Relaxed crystal structures

Mg3Al2N4 (C2/c), relaxed in r2SCANh:
{"group": "C2/c", "cell": {"a": 9.846, "b": 7.218, "c": 5.423, "beta": 90.17}, "sites": [["Mg", "4e", 0, 0.0988, 0.25], ["Mg", "8f", 0.112, 0.3747, 0.0307], ["Al", "8f", 0.19, 0.1241, 0.6067], ["N", "8f", 0.1194, 0.3364, 0.4352], ["N", "8f", 0.142, 0.0909, 0.9339]]}

BiMg24Al15N32 (P1), relaxed in r2SCANh:
{"group": "P1", "cell": {"a": 8.986, "b": 10.054, "c": 9.084, "alpha": 89.41, "beta": 105.38, "gamma": 88.86}, "sites": [["Mg", "1a", 0.6744, 0, 0.5756], ["Mg", "1a", 0.3176, 0.0014, 0.4244], ["Mg", "1a", 0.7079, 0.885, 0.3302], ["Mg", "1a", 0.3812, 0.0749, 0.7388], ["Mg", "1a", 0.9214, 0.0842, 0.5353], ["Mg", "1a", 0.0776, 0.8739, 0.4383], ["Mg", "1a", 0.4482, 0.5081, 0.8491], ["Mg", "1a", 0.0922, 0.5066, 0.6788], ["Mg", "1a", 0.4767, 0.4075, 0.5958], ["Mg", "1a", 0.0593, 0.6111, 0.9229], ["Mg", "1a", 0.6875, 0.6204, 0.8027], ["Mg", "1a", 0.844, 0.3976, 0.7058], ["Mg", "1a", 0.1835, -0.0033, 0.0686], ["Mg", "1a", 0.8345, 0.0081, 0.9181], ["Mg", "1a", 0.2095, 0.8725, 0.8262], ["Mg", "1a", 0.845, 0.0916, 0.2022], ["Mg", "1a", 0.4395, 0.1128, 0.0655], ["Mg", "1a", 0.5969, 0.8832, 0.9622], ["Mg", "1a", 0.9405, 0.4906, 0.3272], ["Mg", "1a", 0.5913, 0.4974, 0.1786], ["Mg", "1a", 0.953, 0.3872, 0.0662], ["Mg", "1a", 0.558, 0.6134, 0.4214], ["Mg", "1a", 0.1787, 0.6221, 0.2903], ["Mg", "1a", 0.3416, 0.3906, 0.2115], ["Bi", "1a", 0.1537, 0.2777, 0.5181], ["Al", "1a", 0.8952, 0.6858, 0.5103], ["Al", "1a", 0.2757, 0.6868, 0.6384], ["Al", "1a", 0.7508, 0.3043, 0.3677], ["Al", "1a", 0.8734, 0.8111, 0.7397], ["Al", "1a", 0.6533, 0.1984, 0.755], ["Al", "1a", 0.0241, 0.1916, 0.8715], ["Al", "1a", 0.5025, 0.8103, 0.6145], ["Al", "1a", 0.6303, 0.3014, 0.9989], ["Al", "1a", 0.3991, 0.6952, 0.0168], ["Al", "1a", 0.773, 0.6879, 0.1414], ["Al", "1a", 0.2636, 0.3174, 0.8754], ["Al", "1a", 0.3765, 0.812, 0.2448], ["Al", "1a", 0.1306, 0.187, 0.2368], ["Al", "1a", 0.5124, 0.1916, 0.392], ["Al", "1a", 0.998, 0.81, 0.1073], ["N", "1a", 0.8883, 0.8729, 0.5457], ["N", "1a", 0.057, 0.0804, 0.3796], ["N", "1a", 0.7025, 0.1185, 0.365], ["N", "1a", 0.3085, 0.8798, 0.6357], ["N", "1a", 0.2959, 0.3995, 0.7019], ["N", "1a", 0.7514, 0.638, 0.3326], ["N", "1a", 0.0948, 0.644, 0.4902], ["N", "1a", 0.926, 0.3682, 0.5136], ["N", "1a", 0.6594, 0.3808, 0.8101], ["N", "1a", 0.8794, 0.6225, 0.7057], ["N", "1a", 0.4734, 0.6253, 0.6203], ["N", "1a", 0.0606, 0.3813, 0.8808], ["N", "1a", 0.0183, 0.8622, 0.9159], ["N", "1a", 0.4974, 0.1429, 0.5864], ["N", "1a", 0.843, 0.1394, 0.7288], ["N", "1a", 0.6784, 0.8595, 0.7627], ["N", "1a", 0.3983, 0.882, 0.0524], ["N", "1a", 0.6102, 0.1181, 0.9345], ["N", "1a", 0.2256, 0.1284, 0.8671], ["N", "1a", 0.8076, 0.8763, 0.1381], ["N", "1a", 0.7742, 0.355, 0.1752], ["N", "1a", 0.2522, 0.6554, 0.837], ["N", "1a", 0.5941, 0.6441, 0.9947], ["N", "1a", 0.4394, 0.3586, 0.0275], ["N", "1a", 0.1375, 0.3765, 0.282], ["N", "1a", 0.3814, 0.6227, 0.207], ["N", "1a", 0.9621, 0.6217, 0.1108], ["N", "1a", 0.5575, 0.3786, 0.3937], ["N", "1a", 0.5183, 0.8612, 0.4219], ["N", "1a", 0.9935, 0.1415, 0.0578], ["N", "1a", 0.3349, 0.1394, 0.2456], ["N", "1a", 0.178, 0.8481, 0.2537]]}

Mg24Al15AsN32 (P1), relaxed in r2SCANh:
{"group": "P1", "cell": {"a": 8.977, "b": 10.008, "c": 9.136, "alpha": 92.24, "beta": 107.01, "gamma": 88.62}, "sites": [["Mg", "1a", 0.6744, 0, 0.5756], ["Mg", "1a", 0.3243, 0.0223, 0.415], ["Mg", "1a", 0.7125, 0.9002, 0.3218], ["Mg", "1a", 0.3348, 0.0959, 0.6983], ["Mg", "1a", 0.9232, 0.097, 0.5499], ["Mg", "1a", 0.0986, 0.8847, 0.4625], ["Mg", "1a", 0.4473, 0.5067, 0.8298], ["Mg", "1a", 0.0913, 0.5002, 0.6583], ["Mg", "1a", 0.4637, 0.4041, 0.5706], ["Mg", "1a", 0.0622, 0.6188, 0.906], ["Mg", "1a", 0.6901, 0.627, 0.7941], ["Mg", "1a", 0.839, 0.3939, 0.6887], ["Mg", "1a", 0.1838, 0.0163, 0.0831], ["Mg", "1a", 0.8333, 0.0116, 0.9098], ["Mg", "1a", 0.2143, 0.9015, 0.8322], ["Mg", "1a", 0.8143, 0.1135, 0.1649], ["Mg", "1a", 0.4356, 0.119, 0.052], ["Mg", "1a", 0.5889, 0.8916, 0.9451], ["Mg", "1a", 0.9588, 0.4936, 0.3211], ["Mg", "1a", 0.6039, 0.5172, 0.1628], ["Mg", "1a", 0.9471, 0.4227, 0.0428], ["Mg", "1a", 0.5673, 0.6189, 0.4168], ["Mg", "1a", 0.179, 0.6308, 0.2729], ["Mg", "1a", 0.3536, 0.4252, 0.1899], ["As", "1a", 0.1337, 0.2705, 0.4902], ["Al", "1a", 0.8995, 0.6953, 0.4977], ["Al", "1a", 0.2771, 0.6911, 0.6372], ["Al", "1a", 0.7547, 0.3144, 0.352], ["Al", "1a", 0.8776, 0.8153, 0.7323], ["Al", "1a", 0.6467, 0.2026, 0.7501], ["Al", "1a", 0.0211, 0.1986, 0.88], ["Al", "1a", 0.501, 0.8131, 0.6091], ["Al", "1a", 0.628, 0.3133, 0.9876], ["Al", "1a", 0.3998, 0.7016, 0.0046], ["Al", "1a", 0.7755, 0.7041, 0.1285], ["Al", "1a", 0.2527, 0.3164, 0.8613], ["Al", "1a", 0.3789, 0.8215, 0.2393], ["Al", "1a", 0.1518, 0.2495, 0.2256], ["Al", "1a", 0.5227, 0.2011, 0.3838], ["Al", "1a", 0.9989, 0.8255, 0.1002], ["N", "1a", 0.8921, 0.8818, 0.5431], ["N", "1a", 0.132, 0.0928, 0.5114], ["N", "1a", 0.712, 0.1278, 0.3516], ["N", "1a", 0.3198, 0.8769, 0.6524], ["N", "1a", 0.273, 0.3536, 0.6636], ["N", "1a", 0.7564, 0.6482, 0.3162], ["N", "1a", 0.097, 0.6472, 0.4809], ["N", "1a", 0.9442, 0.3551, 0.5009], ["N", "1a", 0.6529, 0.3881, 0.8002], ["N", "1a", 0.877, 0.6258, 0.6848], ["N", "1a", 0.4687, 0.6234, 0.6082], ["N", "1a", 0.0533, 0.3855, 0.8621], ["N", "1a", 0.0237, 0.8733, 0.9128], ["N", "1a", 0.4985, 0.1498, 0.5719], ["N", "1a", 0.8386, 0.145, 0.7318], ["N", "1a", 0.6837, 0.8626, 0.757], ["N", "1a", 0.3995, 0.8903, 0.0509], ["N", "1a", 0.619, 0.1277, 0.9357], ["N", "1a", 0.2211, 0.13, 0.874], ["N", "1a", 0.8081, 0.8937, 0.1304], ["N", "1a", 0.7777, 0.3663, 0.1654], ["N", "1a", 0.2542, 0.6404, 0.8242], ["N", "1a", 0.5934, 0.6543, 0.9804], ["N", "1a", 0.436, 0.3733, 0.0044], ["N", "1a", 0.1459, 0.4292, 0.2273], ["N", "1a", 0.3888, 0.6364, 0.1949], ["N", "1a", 0.9533, 0.6416, 0.0808], ["N", "1a", 0.5703, 0.3888, 0.3887], ["N", "1a", 0.5224, 0.8681, 0.4218], ["N", "1a", 0.9995, 0.1563, 0.073], ["N", "1a", 0.3377, 0.1557, 0.2391], ["N", "1a", 0.1802, 0.868, 0.2578]]}

BiMg24Al15N32 (P1), no spin, relaxed in r2SCANh:
{"group": "P1", "cell": {"a": 8.927, "b": 10.212, "c": 9.132, "alpha": 91.6, "beta": 105.37, "gamma": 88.5}, "sites": [["Mg", "1a", 0.6744, 0, 0.5756], ["Mg", "1a", 0.3226, 0.017, 0.408], ["Mg", "1a", 0.7183, 0.8964, 0.3277], ["Mg", "1a", 0.3241, 0.072, 0.6948], ["Mg", "1a", 0.9292, 0.0887, 0.5453], ["Mg", "1a", 0.1063, 0.8756, 0.4675], ["Mg", "1a", 0.4519, 0.5021, 0.8436], ["Mg", "1a", 0.0891, 0.4999, 0.6711], ["Mg", "1a", 0.4855, 0.4099, 0.5893], ["Mg", "1a", 0.0612, 0.6348, 0.9094], ["Mg", "1a", 0.6935, 0.6249, 0.7945], ["Mg", "1a", 0.8452, 0.3759, 0.695], ["Mg", "1a", 0.1939, 0.0033, 0.0748], ["Mg", "1a", 0.8393, 0.009, 0.911], ["Mg", "1a", 0.2243, 0.8659, 0.8373], ["Mg", "1a", 0.8192, 0.1086, 0.1686], ["Mg", "1a", 0.4411, 0.1274, 0.0504], ["Mg", "1a", 0.5948, 0.8922, 0.9536], ["Mg", "1a", 0.9507, 0.4942, 0.3221], ["Mg", "1a", 0.6124, 0.5097, 0.1698], ["Mg", "1a", 0.9491, 0.4266, 0.0417], ["Mg", "1a", 0.5701, 0.6175, 0.4191], ["Mg", "1a", 0.1784, 0.6244, 0.2728], ["Mg", "1a", 0.3628, 0.4229, 0.2037], ["Bi", "1a", 0.1646, 0.2845, 0.4859], ["Al", "1a", 0.9043, 0.6907, 0.503], ["Al", "1a", 0.285, 0.6798, 0.6395], ["Al", "1a", 0.7591, 0.3113, 0.3587], ["Al", "1a", 0.8777, 0.816, 0.7321], ["Al", "1a", 0.6467, 0.1953, 0.755], ["Al", "1a", 0.0262, 0.1912, 0.8745], ["Al", "1a", 0.5058, 0.8112, 0.6126], ["Al", "1a", 0.6376, 0.3099, 0.994], ["Al", "1a", 0.4099, 0.6947, 0.0149], ["Al", "1a", 0.7785, 0.7004, 0.134], ["Al", "1a", 0.2617, 0.317, 0.869], ["Al", "1a", 0.3827, 0.8155, 0.2445], ["Al", "1a", 0.1557, 0.238, 0.1899], ["Al", "1a", 0.5231, 0.1986, 0.3883], ["Al", "1a", 1.002, 0.824, 0.1067], ["N", "1a", 0.8927, 0.8754, 0.5411], ["N", "1a", 0.1364, 0.0777, 0.5023], ["N", "1a", 0.7177, 0.127, 0.3588], ["N", "1a", 0.3199, 0.8642, 0.6538], ["N", "1a", 0.295, 0.3819, 0.6919], ["N", "1a", 0.7618, 0.6425, 0.3232], ["N", "1a", 0.1045, 0.6407, 0.4855], ["N", "1a", 0.9361, 0.3676, 0.5036], ["N", "1a", 0.6603, 0.3798, 0.8045], ["N", "1a", 0.8856, 0.6303, 0.6957], ["N", "1a", 0.4825, 0.6235, 0.6142], ["N", "1a", 0.055, 0.3759, 0.8647], ["N", "1a", 0.0251, 0.865, 0.9131], ["N", "1a", 0.4982, 0.1442, 0.5784], ["N", "1a", 0.8427, 0.1408, 0.7306], ["N", "1a", 0.6836, 0.8649, 0.7593], ["N", "1a", 0.4023, 0.8795, 0.0524], ["N", "1a", 0.6317, 0.1262, 0.9474], ["N", "1a", 0.2313, 0.132, 0.8759], ["N", "1a", 0.8078, 0.887, 0.1333], ["N", "1a", 0.7838, 0.3632, 0.1688], ["N", "1a", 0.2614, 0.6456, 0.8358], ["N", "1a", 0.603, 0.6441, 0.9882], ["N", "1a", 0.4438, 0.3665, 0.0179], ["N", "1a", 0.1433, 0.4142, 0.2232], ["N", "1a", 0.3943, 0.6314, 0.2055], ["N", "1a", 0.9631, 0.6401, 0.0932], ["N", "1a", 0.5678, 0.3829, 0.3915], ["N", "1a", 0.5238, 0.8671, 0.4225], ["N", "1a", 1.0047, 0.1395, 0.0662], ["N", "1a", 0.3444, 0.149, 0.238], ["N", "1a", 0.1826, 0.8626, 0.2572]]}

LuMg24Al15N32 (P1), relaxed in r2SCANh:
{"group": "P1", "cell": {"a": 9.039, "b": 9.942, "c": 9.078, "alpha": 89.63, "beta": 105.22, "gamma": 89.7}, "sites": [["Mg", "1a", 0.6744, 0, 0.5756], ["Mg", "1a", 0.3256, -0.0023, 0.4206], ["Mg", "1a", 0.709, 0.8841, 0.332], ["Mg", "1a", 0.31, 0.0939, 0.6809], ["Mg", "1a", 0.9222, 0.1015, 0.5419], ["Mg", "1a", 0.0846, 0.883, 0.453], ["Mg", "1a", 0.4357, 0.5013, 0.838], ["Mg", "1a", 0.0841, 0.5043, 0.6911], ["Mg", "1a", 0.4735, 0.3934, 0.5924], ["Mg", "1a", 0.0495, 0.6217, 0.9252], ["Mg", "1a", 0.6794, 0.6154, 0.7995], ["Mg", "1a", 0.8357, 0.3876, 0.7073], ["Mg", "1a", 0.1802, -0.0051, 0.0712], ["Mg", "1a", 0.8317, -0.0004, 0.9237], ["Mg", "1a", 0.2092, 0.875, 0.8294], ["Mg", "1a", 0.8024, 0.1093, 0.1735], ["Mg", "1a", 0.4286, 0.1111, 0.0512], ["Mg", "1a", 0.5843, 0.889, 0.9552], ["Mg", "1a", 0.9186, 0.4997, 0.317], ["Mg", "1a", 0.5811, 0.498, 0.1757], ["Mg", "1a", 0.9554, 0.387, 0.0701], ["Mg", "1a", 0.5493, 0.6121, 0.4206], ["Mg", "1a", 0.1715, 0.6109, 0.2887], ["Mg", "1a", 0.3355, 0.3886, 0.2039], ["Lu", "1a", 0.1293, 0.3167, 0.4931], ["Al", "1a", 0.8917, 0.6839, 0.5111], ["Al", "1a", 0.2678, 0.6832, 0.6353], ["Al", "1a", 0.7409, 0.3083, 0.3675], ["Al", "1a", 0.8695, 0.8109, 0.7395], ["Al", "1a", 0.6423, 0.1883, 0.7614], ["Al", "1a", 0.0156, 0.1868, 0.8801], ["Al", "1a", 0.4971, 0.8086, 0.6159], ["Al", "1a", 0.6221, 0.3068, 0.995], ["Al", "1a", 0.3917, 0.6905, 0.0127], ["Al", "1a", 0.7613, 0.6915, 0.1358], ["Al", "1a", 0.2529, 0.3095, 0.8716], ["Al", "1a", 0.3703, 0.809, 0.2426], ["Al", "1a", 0.1369, 0.1856, 0.2465], ["Al", "1a", 0.509, 0.1892, 0.3873], ["Al", "1a", 0.993, 0.8116, 0.1159], ["N", "1a", 0.8904, 0.875, 0.5468], ["N", "1a", 0.1158, 0.1043, 0.4429], ["N", "1a", 0.7033, 0.1183, 0.3668], ["N", "1a", 0.3032, 0.8747, 0.6352], ["N", "1a", 0.2879, 0.374, 0.6939], ["N", "1a", 0.7432, 0.6423, 0.3307], ["N", "1a", 0.0881, 0.632, 0.4909], ["N", "1a", 0.9091, 0.366, 0.5125], ["N", "1a", 0.6485, 0.3776, 0.8058], ["N", "1a", 0.8737, 0.6214, 0.7065], ["N", "1a", 0.4639, 0.6198, 0.6196], ["N", "1a", 0.0536, 0.3763, 0.8809], ["N", "1a", 0.0153, 0.8554, 0.9202], ["N", "1a", 0.4926, 0.1409, 0.5835], ["N", "1a", 0.8353, 0.1366, 0.737], ["N", "1a", 0.6749, 0.858, 0.7616], ["N", "1a", 0.3899, 0.8789, 0.0495], ["N", "1a", 0.6206, 0.1181, 0.9528], ["N", "1a", 0.2113, 0.1192, 0.8662], ["N", "1a", 0.8007, 0.88, 0.1355], ["N", "1a", 0.7662, 0.3555, 0.1729], ["N", "1a", 0.2447, 0.6466, 0.8337], ["N", "1a", 0.5851, 0.6409, 0.991], ["N", "1a", 0.4302, 0.3555, 0.0208], ["N", "1a", 0.1354, 0.3797, 0.2688], ["N", "1a", 0.3724, 0.6204, 0.2036], ["N", "1a", 0.9523, 0.6222, 0.1143], ["N", "1a", 0.5473, 0.3783, 0.386], ["N", "1a", 0.5148, 0.8573, 0.4212], ["N", "1a", 0.9919, 0.135, 0.0727], ["N", "1a", 0.3346, 0.1358, 0.2397], ["N", "1a", 0.1739, 0.8527, 0.2595]]}

TlMg24Al15N32 (P1), no spin, relaxed in r2SCANh:
{"group": "P1", "cell": {"a": 9.029, "b": 9.914, "c": 9.109, "alpha": 90.07, "beta": 106.18, "gamma": 89.25}, "sites": [["Mg", "1a", 0.6744, 0, 0.5756], ["Mg", "1a", 0.3185, 0.0048, 0.4255], ["Mg", "1a", 0.7068, 0.8866, 0.3298], ["Mg", "1a", 0.376, 0.0814, 0.7358], ["Mg", "1a", 0.9211, 0.0951, 0.5419], ["Mg", "1a", 0.0814, 0.875, 0.4469], ["Mg", "1a", 0.4441, 0.5054, 0.8415], ["Mg", "1a", 0.0887, 0.5003, 0.6758], ["Mg", "1a", 0.4705, 0.4004, 0.5888], ["Mg", "1a", 0.0573, 0.614, 0.9203], ["Mg", "1a", 0.6857, 0.6202, 0.8036], ["Mg", "1a", 0.84, 0.3985, 0.7062], ["Mg", "1a", 0.1815, -0.0011, 0.0737], ["Mg", "1a", 0.8305, 0.0065, 0.9229], ["Mg", "1a", 0.2074, 0.8809, 0.8281], ["Mg", "1a", 0.8423, 0.1034, 0.2032], ["Mg", "1a", 0.4374, 0.108, 0.0644], ["Mg", "1a", 0.5926, 0.8826, 0.9605], ["Mg", "1a", 0.9394, 0.4887, 0.3307], ["Mg", "1a", 0.5896, 0.4999, 0.1764], ["Mg", "1a", 0.9516, 0.3937, 0.0664], ["Mg", "1a", 0.5559, 0.6123, 0.4218], ["Mg", "1a", 0.1755, 0.6141, 0.2898], ["Mg", "1a", 0.34, 0.3964, 0.2062], ["Tl", "1a", 0.1461, 0.2821, 0.5144], ["Al", "1a", 0.8932, 0.6858, 0.5108], ["Al", "1a", 0.2718, 0.688, 0.6384], ["Al", "1a", 0.7455, 0.3088, 0.369], ["Al", "1a", 0.8726, 0.8126, 0.7405], ["Al", "1a", 0.65, 0.1981, 0.7553], ["Al", "1a", 0.0193, 0.1904, 0.8758], ["Al", "1a", 0.5001, 0.8097, 0.6153], ["Al", "1a", 0.6258, 0.3022, 0.997], ["Al", "1a", 0.3957, 0.6941, 0.0151], ["Al", "1a", 0.7714, 0.69, 0.1408], ["Al", "1a", 0.2583, 0.3116, 0.8757], ["Al", "1a", 0.3732, 0.8117, 0.2456], ["Al", "1a", 0.1358, 0.1982, 0.2388], ["Al", "1a", 0.5109, 0.1922, 0.3884], ["Al", "1a", 0.9972, 0.811, 0.1101], ["N", "1a", 0.8909, 0.8769, 0.5484], ["N", "1a", 0.0771, 0.0943, 0.3971], ["N", "1a", 0.7022, 0.1188, 0.3654], ["N", "1a", 0.3085, 0.8812, 0.6383], ["N", "1a", 0.2939, 0.379, 0.6982], ["N", "1a", 0.7477, 0.6411, 0.3303], ["N", "1a", 0.091, 0.6429, 0.49], ["N", "1a", 0.9153, 0.3704, 0.5157], ["N", "1a", 0.656, 0.3827, 0.8104], ["N", "1a", 0.8752, 0.623, 0.7041], ["N", "1a", 0.4662, 0.6219, 0.6193], ["N", "1a", 0.0595, 0.3808, 0.8809], ["N", "1a", 0.0188, 0.861, 0.9196], ["N", "1a", 0.4936, 0.1456, 0.5821], ["N", "1a", 0.838, 0.1383, 0.7327], ["N", "1a", 0.6781, 0.8586, 0.7637], ["N", "1a", 0.3967, 0.8828, 0.055], ["N", "1a", 0.6033, 0.1173, 0.931], ["N", "1a", 0.2179, 0.1217, 0.8671], ["N", "1a", 0.8085, 0.8816, 0.1398], ["N", "1a", 0.7721, 0.3522, 0.1757], ["N", "1a", 0.2498, 0.6502, 0.8335], ["N", "1a", 0.5904, 0.6463, 0.993], ["N", "1a", 0.4362, 0.3604, 0.023], ["N", "1a", 0.1392, 0.3865, 0.2757], ["N", "1a", 0.3766, 0.6225, 0.2037], ["N", "1a", 0.9564, 0.6222, 0.1071], ["N", "1a", 0.5533, 0.3812, 0.3899], ["N", "1a", 0.5181, 0.8599, 0.4242], ["N", "1a", 0.9924, 0.1428, 0.064], ["N", "1a", 0.3337, 0.1402, 0.2418], ["N", "1a", 0.1768, 0.8523, 0.2589]]}

Mg24Al15AsN32 (P1), no spin, relaxed in r2SCANh:
{"group": "P1", "cell": {"a": 8.969, "b": 9.985, "c": 9.053, "alpha": 89.59, "beta": 106.4, "gamma": 89.16}, "sites": [["Mg", "1a", 0.6744, 0, 0.5756], ["Mg", "1a", 0.3102, -0.0009, 0.4213], ["Mg", "1a", 0.6995, 0.8871, 0.328], ["Mg", "1a", 0.345, 0.0857, 0.7135], ["Mg", "1a", 0.9296, 0.0923, 0.5427], ["Mg", "1a", 0.0682, 0.8749, 0.4381], ["Mg", "1a", 0.4356, 0.5047, 0.838], ["Mg", "1a", 0.079, 0.5097, 0.6768], ["Mg", "1a", 0.46, 0.3983, 0.5836], ["Mg", "1a", 0.054, 0.6052, 0.9268], ["Mg", "1a", 0.6787, 0.6146, 0.8012], ["Mg", "1a", 0.8328, 0.3905, 0.7021], ["Mg", "1a", 0.1741, 0.0001, 0.0758], ["Mg", "1a", 0.8259, 0.0069, 0.921], ["Mg", "1a", 0.2025, 0.8771, 0.8297], ["Mg", "1a", 0.8421, 0.0873, 0.2058], ["Mg", "1a", 0.4297, 0.1087, 0.0587], ["Mg", "1a", 0.5852, 0.8854, 0.9563], ["Mg", "1a", 0.936, 0.4936, 0.3303], ["Mg", "1a", 0.583, 0.4964, 0.1775], ["Mg", "1a", 0.9438, 0.3829, 0.0685], ["Mg", "1a", 0.5528, 0.6104, 0.4231], ["Mg", "1a", 0.1765, 0.621, 0.298], ["Mg", "1a", 0.3336, 0.3858, 0.2097], ["As", "1a", 0.1396, 0.2955, 0.5222], ["Al", "1a", 0.8852, 0.689, 0.5095], ["Al", "1a", 0.2649, 0.6903, 0.6375], ["Al", "1a", 0.7486, 0.3012, 0.3657], ["Al", "1a", 0.8667, 0.8091, 0.7422], ["Al", "1a", 0.6401, 0.1951, 0.7551], ["Al", "1a", 0.014, 0.1918, 0.8763], ["Al", "1a", 0.4952, 0.8103, 0.6145], ["Al", "1a", 0.6215, 0.3007, 0.9976], ["Al", "1a", 0.3914, 0.6916, 0.0141], ["Al", "1a", 0.7643, 0.6866, 0.1393], ["Al", "1a", 0.2497, 0.3143, 0.8705], ["Al", "1a", 0.3702, 0.8088, 0.2434], ["Al", "1a", 0.1258, 0.1878, 0.2551], ["Al", "1a", 0.5081, 0.189, 0.3891], ["Al", "1a", 0.9924, 0.8066, 0.1091], ["N", "1a", 0.8824, 0.8748, 0.5499], ["N", "1a", 0.0536, 0.0756, 0.383], ["N", "1a", 0.6981, 0.1164, 0.364], ["N", "1a", 0.302, 0.8804, 0.6376], ["N", "1a", 0.2705, 0.3911, 0.6837], ["N", "1a", 0.742, 0.6372, 0.3308], ["N", "1a", 0.0827, 0.6458, 0.4889], ["N", "1a", 0.9346, 0.3604, 0.516], ["N", "1a", 0.6447, 0.3801, 0.806], ["N", "1a", 0.8688, 0.6192, 0.7031], ["N", "1a", 0.4591, 0.6226, 0.6164], ["N", "1a", 0.0536, 0.3821, 0.8849], ["N", "1a", 0.0126, 0.8627, 0.9197], ["N", "1a", 0.4862, 0.1433, 0.5811], ["N", "1a", 0.8325, 0.1432, 0.7296], ["N", "1a", 0.6731, 0.8586, 0.7638], ["N", "1a", 0.3919, 0.8801, 0.053], ["N", "1a", 0.6033, 0.1168, 0.9362], ["N", "1a", 0.2109, 0.1256, 0.8637], ["N", "1a", 0.8018, 0.8746, 0.1375], ["N", "1a", 0.768, 0.3567, 0.1754], ["N", "1a", 0.2414, 0.6509, 0.8335], ["N", "1a", 0.5845, 0.6411, 0.9906], ["N", "1a", 0.4285, 0.3588, 0.0194], ["N", "1a", 0.1419, 0.3756, 0.3153], ["N", "1a", 0.3722, 0.6181, 0.2043], ["N", "1a", 0.9556, 0.6168, 0.1132], ["N", "1a", 0.5578, 0.3772, 0.3936], ["N", "1a", 0.5131, 0.86, 0.4223], ["N", "1a", 0.9866, 0.1487, 0.0648], ["N", "1a", 0.3263, 0.1425, 0.2409], ["N", "1a", 0.1742, 0.8453, 0.2569]]}

Mg24GaAl15N32 (P1), relaxed in r2SCANh:
{"group": "P1", "cell": {"a": 9.03, "b": 9.861, "c": 9.034, "alpha": 89.9, "beta": 106.06, "gamma": 89.85}, "sites": [["Mg", "1a", 0.6744, 0, 0.5756], ["Mg", "1a", 0.3251, -0.0004, 0.4239], ["Mg", "1a", 0.7035, 0.8872, 0.3286], ["Mg", "1a", 0.298, 0.111, 0.6724], ["Mg", "1a", 0.9221, 0.1109, 0.5463], ["Mg", "1a", 0.0785, 0.8859, 0.4529], ["Mg", "1a", 0.4262, 0.5005, 0.8273], ["Mg", "1a", 0.0766, 0.4997, 0.6753], ["Mg", "1a", 0.4561, 0.3886, 0.5802], ["Mg", "1a", 0.0476, 0.613, 0.9218], ["Mg", "1a", 0.673, 0.6133, 0.7978], ["Mg", "1a", 0.8288, 0.3887, 0.7045], ["Mg", "1a", 0.1746, -0.0002, 0.0756], ["Mg", "1a", 0.8261, 0.0001, 0.9243], ["Mg", "1a", 0.2036, 0.8872, 0.8282], ["Mg", "1a", 0.7981, 0.1112, 0.1725], ["Mg", "1a", 0.4229, 0.1111, 0.048], ["Mg", "1a", 0.5788, 0.8879, 0.9531], ["Mg", "1a", 0.9248, 0.4993, 0.3255], ["Mg", "1a", 0.5765, 0.5004, 0.1745], ["Mg", "1a", 0.9519, 0.3884, 0.0764], ["Mg", "1a", 0.5474, 0.6123, 0.4219], ["Mg", "1a", 0.1717, 0.6125, 0.2956], ["Mg", "1a", 0.3296, 0.3884, 0.2033], ["Ga", "1a", 0.1176, 0.311, 0.4927], ["Al", "1a", 0.8852, 0.689, 0.5092], ["Al", "1a", 0.2598, 0.6893, 0.635], ["Al", "1a", 0.7404, 0.3099, 0.3651], ["Al", "1a", 0.8659, 0.8103, 0.7411], ["Al", "1a", 0.6355, 0.1898, 0.7592], ["Al", "1a", 0.0091, 0.1896, 0.8841], ["Al", "1a", 0.4918, 0.81, 0.6155], ["Al", "1a", 0.6161, 0.3094, 0.9921], ["Al", "1a", 0.3853, 0.6903, 0.0091], ["Al", "1a", 0.7593, 0.6902, 0.1349], ["Al", "1a", 0.2427, 0.3097, 0.8677], ["Al", "1a", 0.366, 0.81, 0.2415], ["Al", "1a", 0.1344, 0.1904, 0.2576], ["Al", "1a", 0.5084, 0.1898, 0.3851], ["Al", "1a", 0.9913, 0.8102, 0.1149], ["N", "1a", 0.886, 0.8797, 0.549], ["N", "1a", 0.1137, 0.1143, 0.448], ["N", "1a", 0.7008, 0.1194, 0.3644], ["N", "1a", 0.2998, 0.8798, 0.6359], ["N", "1a", 0.2686, 0.3594, 0.6769], ["N", "1a", 0.7382, 0.6421, 0.3287], ["N", "1a", 0.0796, 0.6411, 0.488], ["N", "1a", 0.9173, 0.361, 0.5132], ["N", "1a", 0.6377, 0.3802, 0.8008], ["N", "1a", 0.8652, 0.6199, 0.7016], ["N", "1a", 0.4523, 0.6195, 0.6151], ["N", "1a", 0.0498, 0.3801, 0.8852], ["N", "1a", 0.0128, 0.8582, 0.9212], ["N", "1a", 0.488, 0.1421, 0.5791], ["N", "1a", 0.8292, 0.1412, 0.7375], ["N", "1a", 0.6719, 0.858, 0.7624], ["N", "1a", 0.3862, 0.8806, 0.0495], ["N", "1a", 0.6149, 0.1193, 0.951], ["N", "1a", 0.2016, 0.1195, 0.8643], ["N", "1a", 0.7995, 0.8805, 0.1358], ["N", "1a", 0.7629, 0.3578, 0.1719], ["N", "1a", 0.2385, 0.6424, 0.8291], ["N", "1a", 0.5793, 0.6423, 0.9881], ["N", "1a", 0.4227, 0.3582, 0.0136], ["N", "1a", 0.1351, 0.3822, 0.2928], ["N", "1a", 0.3655, 0.6199, 0.2009], ["N", "1a", 0.9505, 0.62, 0.1134], ["N", "1a", 0.5489, 0.3803, 0.3859], ["N", "1a", 0.5125, 0.8581, 0.4216], ["N", "1a", 0.9879, 0.1416, 0.0779], ["N", "1a", 0.3288, 0.1417, 0.238], ["N", "1a", 0.1716, 0.857, 0.262]]}
